Relaxed surfaces of Sc4SbS2 (Cmcm)

Miller indices refer to the conventional cell with roughly a = 3.8 Å, b = 12.1 Å, c = 12.4 Å. A slab's termination, or an adsorbate's site, needn't be the most stable one. Unless it was free, the lattice is the bulk crystal's, which may come from another functional.

A (130) slab (12 S, 6 Sb and 24 Sc atoms), relaxed in RPBE:
42
Lattice="8.4287 0 0 0 12.5015 0 0 0 22.3282" pbc="T T F"
Sb 7.841 9.376 7.264
Sc 2.242 9.376 7.864
S 2.888 6.955 8.009
Sc 5.383 7.785 8.025
Sc 5.383 10.967 8.025
S 2.888 11.797 8.009
S 6.293 0.76 8.469
S 6.293 5.491 8.469
Sc 0.38 6.298 8.529
Sc 0.38 12.454 8.529
Sb 1.363 3.125 8.812
Sc 3.831 1.441 9.02
Sc 3.831 4.81 9.02
Sc 6.859 3.125 9.104
Sc 8.184 9.376 10.267
Sb 5.255 9.376 10.42
Sc 2.754 7.734 10.685
Sc 2.754 11.018 10.685
S 0.299 6.973 10.91
S 0.299 11.779 10.91
Sc 6.256 0 11.164
Sc 6.256 6.251 11.164
S 3.784 0.722 11.418
S 3.784 5.529 11.418
Sc 1.329 1.484 11.643
Sc 1.329 4.767 11.643
Sb 7.257 3.125 11.909
Sc 4.328 3.125 12.061
Sc 5.653 9.376 13.224
Sc 0.252 7.691 13.308
Sc 0.252 11.061 13.308
Sb 2.721 9.376 13.517
Sc 3.703 0.048 13.799
Sc 3.703 6.203 13.799
S 6.219 7.011 13.859
S 6.219 11.741 13.859
S 1.195 0.705 14.319
Sc 7.129 1.534 14.304
Sc 7.129 4.716 14.304
S 1.195 5.546 14.319
Sc 1.841 3.125 14.465
Sb 4.671 3.125 15.064

A (130) slab with H added as an adsorbate (1 H, 12 S, 6 Sb and 24 Sc atoms), relaxed in RPBE with the first 24 atoms held:
43
Lattice="8.4287 0 0 0 12.5015 0 0 0 22.3282" pbc="T T F"
Sb 7.841 9.376 6.014
Sc 2.242 9.376 6.614
S 2.888 6.955 6.759
Sc 5.383 7.785 6.775
Sc 5.383 10.967 6.775
S 2.888 11.797 6.759
S 6.293 0.76 7.219
S 6.293 5.491 7.219
Sc 0.38 6.298 7.279
Sc 0.38 12.454 7.279
Sb 1.363 3.125 7.562
Sc 3.831 1.441 7.77
Sc 3.831 4.81 7.77
Sc 6.859 3.125 7.854
Sc 8.184 9.376 9.017
Sb 5.255 9.376 9.17
Sc 2.754 7.734 9.435
Sc 2.754 11.018 9.435
S 0.299 6.973 9.66
S 0.299 11.779 9.66
Sc 6.256 0 9.914
Sc 6.256 6.251 9.914
S 3.784 0.722 10.168
S 3.784 5.529 10.168
Sc 1.324 1.487 10.398
Sc 1.325 4.764 10.397
Sb 7.239 3.126 10.644
Sc 4.311 3.125 10.792
Sc 0.244 7.699 12.048
Sc 5.643 9.376 11.986
Sc 0.243 11.054 12.048
Sb 2.713 9.377 12.261
Sc 3.741 0.12 12.566
Sc 3.742 6.129 12.567
S 6.217 7.012 12.62
S 6.217 11.74 12.621
S 1.22 0.681 13.046
Sc 7.166 1.544 13.041
Sc 7.165 4.706 13.044
S 1.22 5.57 13.047
Sc 1.803 3.126 13.223
Sb 4.646 3.124 13.784
H 8.177 3.124 13.93

A (130) slab with H added as an adsorbate (1 H, 12 S, 6 Sb and 24 Sc atoms), relaxed in RPBE with the first 24 atoms held:
43
Lattice="8.4287 0 0 0 12.5015 0 0 0 22.3282" pbc="T T F"
Sb 7.841 9.376 6.014
Sc 2.242 9.376 6.614
S 2.888 6.955 6.759
Sc 5.383 7.785 6.775
Sc 5.383 10.967 6.775
S 2.888 11.797 6.759
S 6.293 0.76 7.219
S 6.293 5.491 7.219
Sc 0.38 6.298 7.279
Sc 0.38 12.454 7.279
Sb 1.363 3.125 7.562
Sc 3.831 1.441 7.77
Sc 3.831 4.81 7.77
Sc 6.859 3.125 7.854
Sc 8.184 9.376 9.017
Sb 5.255 9.376 9.17
Sc 2.754 7.734 9.435
Sc 2.754 11.018 9.435
S 0.299 6.973 9.66
S 0.299 11.779 9.66
Sc 6.256 0 9.914
Sc 6.256 6.251 9.914
S 3.784 0.722 10.168
S 3.784 5.529 10.168
Sc 1.324 1.486 10.386
Sc 1.324 4.764 10.386
Sb 7.254 3.125 10.659
Sc 4.327 3.125 10.811
Sc 5.714 9.376 11.99
Sc 0.225 7.695 12.075
Sc 0.225 11.058 12.075
Sb 2.727 9.376 12.227
Sc 3.681 0.027 12.536
Sc 3.681 6.224 12.536
S 6.18 6.964 12.588
S 6.18 11.788 12.588
H 7.724 9.376 12.664
S 1.188 0.706 13.067
Sc 7.127 1.548 13.059
Sc 7.127 4.702 13.059
S 1.188 5.545 13.067
Sc 1.831 3.125 13.22
Sb 4.659 3.125 13.815

A (130) slab with OH added as an adsorbate (1 H, 1 O, 12 S, 6 Sb and 24 Sc atoms), relaxed in RPBE with the first 24 atoms held:
44
Lattice="8.4287 0 0 0 12.5015 0 0 0 22.3282" pbc="T T F"
Sb 7.841 9.376 6.014
Sc 2.242 9.376 6.614
S 2.888 6.955 6.759
Sc 5.383 7.785 6.775
Sc 5.383 10.967 6.775
S 2.888 11.797 6.759
S 6.293 0.76 7.219
S 6.293 5.491 7.219
Sc 0.38 6.298 7.279
Sc 0.38 12.454 7.279
Sb 1.363 3.125 7.562
Sc 3.831 1.441 7.77
Sc 3.831 4.81 7.77
Sc 6.859 3.125 7.854
Sc 8.184 9.376 9.017
Sb 5.255 9.376 9.17
Sc 2.754 7.734 9.435
Sc 2.754 11.018 9.435
S 0.299 6.973 9.66
S 0.299 11.779 9.66
Sc 6.256 0 9.914
Sc 6.256 6.251 9.914
S 3.784 0.722 10.168
S 3.784 5.529 10.168
Sc 1.32 1.487 10.41
Sc 1.321 4.764 10.411
Sb 7.235 3.125 10.656
Sc 4.312 3.125 10.804
Sc 0.258 7.711 12.041
Sc 5.659 9.377 11.983
Sc 0.258 11.042 12.041
Sb 2.733 9.377 12.268
Sc 3.745 0.069 12.549
Sc 3.745 6.181 12.55
S 6.235 7.015 12.627
S 6.235 11.738 12.627
S 1.246 0.658 13.029
S 1.246 5.594 13.03
Sc 7.162 1.545 13.052
Sc 7.161 4.706 13.052
Sc 1.804 3.126 13.261
Sb 4.618 3.125 13.804
O 8.181 3.127 14.271
H 8 3.126 15.224

A (130) slab with OH added as an adsorbate (1 H, 1 O, 12 S, 6 Sb and 24 Sc atoms), relaxed in RPBE with the first 24 atoms held:
44
Lattice="8.4287 0 0 0 12.5015 0 0 0 22.3282" pbc="T T F"
Sb 7.841 9.376 6.014
Sc 2.242 9.376 6.614
S 2.888 6.955 6.759
Sc 5.383 7.785 6.775
Sc 5.383 10.967 6.775
S 2.888 11.797 6.759
S 6.293 0.76 7.219
S 6.293 5.491 7.219
Sc 0.38 6.298 7.279
Sc 0.38 12.454 7.279
Sb 1.363 3.125 7.562
Sc 3.831 1.441 7.77
Sc 3.831 4.81 7.77
Sc 6.859 3.125 7.854
Sc 8.184 9.376 9.017
Sb 5.255 9.376 9.17
Sc 2.754 7.734 9.435
Sc 2.754 11.018 9.435
S 0.299 6.973 9.66
S 0.299 11.779 9.66
Sc 6.256 0 9.914
Sc 6.256 6.251 9.914
S 3.784 0.722 10.168
S 3.784 5.529 10.168
Sc 1.32 1.485 10.381
Sc 1.32 4.766 10.381
Sb 7.252 3.126 10.663
Sc 4.316 3.125 10.813
Sc 5.789 9.376 12.012
Sc 0.238 7.72 12.094
Sc 0.238 11.032 12.094
Sb 2.798 9.376 12.193
Sc 3.658 0.045 12.533
Sc 3.658 6.206 12.533
S 6.149 6.916 12.548
S 6.148 11.836 12.549
S 1.172 0.697 13.071
Sc 7.124 1.557 13.069
Sc 7.125 4.694 13.068
S 1.172 5.554 13.071
Sc 1.815 3.125 13.208
O 7.799 9.376 13.223
Sb 4.643 3.125 13.818
H 7.805 9.379 14.195

A (130) slab with N added as an adsorbate (1 N, 12 S, 6 Sb and 24 Sc atoms), relaxed in RPBE with the first 24 atoms held:
43
Lattice="8.4287 0 0 0 12.5015 0 0 0 22.3282" pbc="T T F"
Sb 7.841 9.376 6.014
Sc 2.242 9.376 6.614
S 2.888 6.955 6.759
Sc 5.383 7.785 6.775
Sc 5.383 10.967 6.775
S 2.888 11.797 6.759
S 6.293 0.76 7.219
S 6.293 5.491 7.219
Sc 0.38 6.298 7.279
Sc 0.38 12.454 7.279
Sb 1.363 3.125 7.562
Sc 3.831 1.441 7.77
Sc 3.831 4.81 7.77
Sc 6.859 3.125 7.854
Sc 8.184 9.376 9.017
Sb 5.255 9.376 9.17
Sc 2.754 7.734 9.435
Sc 2.754 11.018 9.435
S 0.299 6.973 9.66
S 0.299 11.779 9.66
Sc 6.256 0 9.914
Sc 6.256 6.251 9.914
S 3.784 0.722 10.168
S 3.784 5.529 10.168
Sc 1.327 1.477 10.387
Sc 1.327 4.774 10.387
Sb 7.258 3.125 10.705
Sc 4.343 3.125 10.787
Sc 0.246 7.724 12.026
Sc 5.652 9.376 11.972
Sc 0.246 11.028 12.026
Sb 2.729 9.376 12.261
Sc 3.749 0.056 12.539
Sc 3.749 6.195 12.539
S 6.237 7.007 12.628
S 6.237 11.745 12.628
S 1.271 0.624 12.988
S 1.271 5.627 12.988
Sc 7.204 1.604 13.269
Sc 7.204 4.647 13.269
Sc 1.619 3.125 13.418
Sb 4.542 3.125 13.773
N 8.143 3.125 14.1

A (130) slab with C added as an adsorbate (1 C, 12 S, 6 Sb and 24 Sc atoms), relaxed in RPBE with the first 24 atoms held:
43
Lattice="8.4287 0 0 0 12.5015 0 0 0 22.3282" pbc="T T F"
Sb 7.841 9.376 6.014
Sc 2.242 9.376 6.614
S 2.888 6.955 6.759
Sc 5.383 7.785 6.775
Sc 5.383 10.967 6.775
S 2.888 11.797 6.759
S 6.293 0.76 7.219
S 6.293 5.491 7.219
Sc 0.38 6.298 7.279
Sc 0.38 12.454 7.279
Sb 1.363 3.125 7.562
Sc 3.831 1.441 7.77
Sc 3.831 4.81 7.77
Sc 6.859 3.125 7.854
Sc 8.184 9.376 9.017
Sb 5.255 9.376 9.17
Sc 2.754 7.734 9.435
Sc 2.754 11.018 9.435
S 0.299 6.973 9.66
S 0.299 11.779 9.66
Sc 6.256 0 9.914
Sc 6.256 6.251 9.914
S 3.784 0.722 10.168
S 3.784 5.529 10.168
Sc 1.309 1.503 10.526
Sc 1.31 4.747 10.525
Sb 7.161 3.126 10.681
Sc 4.256 3.125 10.975
C 2.229 3.125 11.451
Sc 5.634 9.377 11.96
Sc 0.211 7.688 12.065
Sc 0.21 11.065 12.066
Sb 2.696 9.373 12.272
Sc 3.633 6.37 12.54
Sc 3.634 12.387 12.541
S 6.175 7.015 12.59
S 6.174 11.74 12.589
Sc 7.037 1.516 13.1
Sc 7.048 4.742 13.097
S 1.116 0.647 13.232
S 1.124 5.607 13.233
Sc 1.844 3.125 13.424
Sb 4.727 3.14 14.028

A (130) slab with C added as an adsorbate (1 C, 12 S, 6 Sb and 24 Sc atoms), relaxed in RPBE with the first 24 atoms held:
43
Lattice="8.4287 0 0 0 12.5015 0 0 0 22.3282" pbc="T T F"
Sb 7.841 9.376 6.014
Sc 2.242 9.376 6.614
S 2.888 6.955 6.759
Sc 5.383 7.785 6.775
Sc 5.383 10.967 6.775
S 2.888 11.797 6.759
S 6.293 0.76 7.219
S 6.293 5.491 7.219
Sc 0.38 6.298 7.279
Sc 0.38 12.454 7.279
Sb 1.363 3.125 7.562
Sc 3.831 1.441 7.77
Sc 3.831 4.81 7.77
Sc 6.859 3.125 7.854
Sc 8.184 9.376 9.017
Sb 5.255 9.376 9.17
Sc 2.754 7.734 9.435
Sc 2.754 11.018 9.435
S 0.299 6.973 9.66
S 0.299 11.779 9.66
Sc 6.256 0 9.914
Sc 6.256 6.251 9.914
S 3.784 0.722 10.168
S 3.784 5.529 10.168
Sc 1.302 4.747 10.41
Sc 1.333 1.495 10.464
Sb 7.212 3.106 10.694
Sc 4.317 3.15 11.087
Sc 5.643 9.359 11.956
Sc 0.315 11.03 12.046
Sc 0.225 7.632 12.061
Sb 2.718 9.353 12.272
Sc 3.736 12.432 12.539
Sc 3.637 6.133 12.582
S 6.178 7.016 12.596
S 6.278 11.669 12.556
Sc 7.274 1.385 13.001
S 1.283 0.716 13.088
Sc 6.497 4.602 13.123
S 1.06 5.447 13.065
C 4.296 4.181 13.153
Sc 2.197 3.219 13.292
Sb 4.805 2.301 14.234

A (130) slab with O added as an adsorbate (1 O, 12 S, 6 Sb and 24 Sc atoms), relaxed in RPBE with the first 24 atoms held:
43
Lattice="8.4287 0 0 0 12.5015 0 0 0 22.3282" pbc="T T F"
Sb 7.841 9.376 6.014
Sc 2.242 9.376 6.614
S 2.888 6.955 6.759
Sc 5.383 7.785 6.775
Sc 5.383 10.967 6.775
S 2.888 11.797 6.759
S 6.293 0.76 7.219
S 6.293 5.491 7.219
Sc 0.38 6.298 7.279
Sc 0.38 12.454 7.279
Sb 1.363 3.125 7.562
Sc 3.831 1.441 7.77
Sc 3.831 4.81 7.77
Sc 6.859 3.125 7.854
Sc 8.184 9.376 9.017
Sb 5.255 9.376 9.17
Sc 2.754 7.734 9.435
Sc 2.754 11.018 9.435
S 0.299 6.973 9.66
S 0.299 11.779 9.66
Sc 6.256 0 9.914
Sc 6.256 6.251 9.914
S 3.784 0.722 10.168
S 3.784 5.529 10.168
Sc 1.325 1.482 10.403
Sc 1.325 4.769 10.403
Sb 7.247 3.126 10.667
Sc 4.327 3.125 10.784
Sc 0.259 7.722 12.032
Sc 5.667 9.376 11.982
Sc 0.259 11.03 12.032
Sb 2.74 9.377 12.258
Sc 3.762 0.084 12.549
Sc 3.762 6.166 12.55
S 6.246 7.003 12.631
S 6.245 11.748 12.632
S 1.27 0.632 13.003
S 1.27 5.619 13.003
Sc 7.193 1.599 13.143
Sc 7.192 4.65 13.145
Sc 1.68 3.125 13.331
Sb 4.574 3.125 13.771
O 8.17 3.124 14.037

A (130) slab with O added as an adsorbate (1 O, 12 S, 6 Sb and 24 Sc atoms), relaxed in RPBE with the first 24 atoms held:
43
Lattice="8.4287 0 0 0 12.5015 0 0 0 22.3282" pbc="T T F"
Sb 7.841 9.376 6.014
Sc 2.242 9.376 6.614
S 2.888 6.955 6.759
Sc 5.383 7.785 6.775
Sc 5.383 10.967 6.775
S 2.888 11.797 6.759
S 6.293 0.76 7.219
S 6.293 5.491 7.219
Sc 0.38 6.298 7.279
Sc 0.38 12.454 7.279
Sb 1.363 3.125 7.562
Sc 3.831 1.441 7.77
Sc 3.831 4.81 7.77
Sc 6.859 3.125 7.854
Sc 8.184 9.376 9.017
Sb 5.255 9.376 9.17
Sc 2.754 7.734 9.435
Sc 2.754 11.018 9.435
S 0.299 6.973 9.66
S 0.299 11.779 9.66
Sc 6.256 0 9.914
Sc 6.256 6.251 9.914
S 3.784 0.722 10.168
S 3.784 5.529 10.168
Sc 1.316 1.478 10.392
Sc 1.316 4.773 10.394
Sb 7.247 3.125 10.664
Sc 4.31 3.126 10.818
Sc 0.24 7.724 12.113
Sc 5.828 9.377 12.051
Sc 0.241 11.029 12.113
Sb 2.811 9.377 12.212
Sc 3.64 0.04 12.53
Sc 3.643 6.205 12.532
S 6.128 6.881 12.547
S 6.127 11.872 12.548
O 7.764 9.377 12.778
S 1.176 0.705 13.107
Sc 7.134 1.563 13.08
Sc 7.135 4.689 13.08
S 1.176 5.546 13.107
Sc 1.837 3.125 13.22
Sb 4.655 3.129 13.833
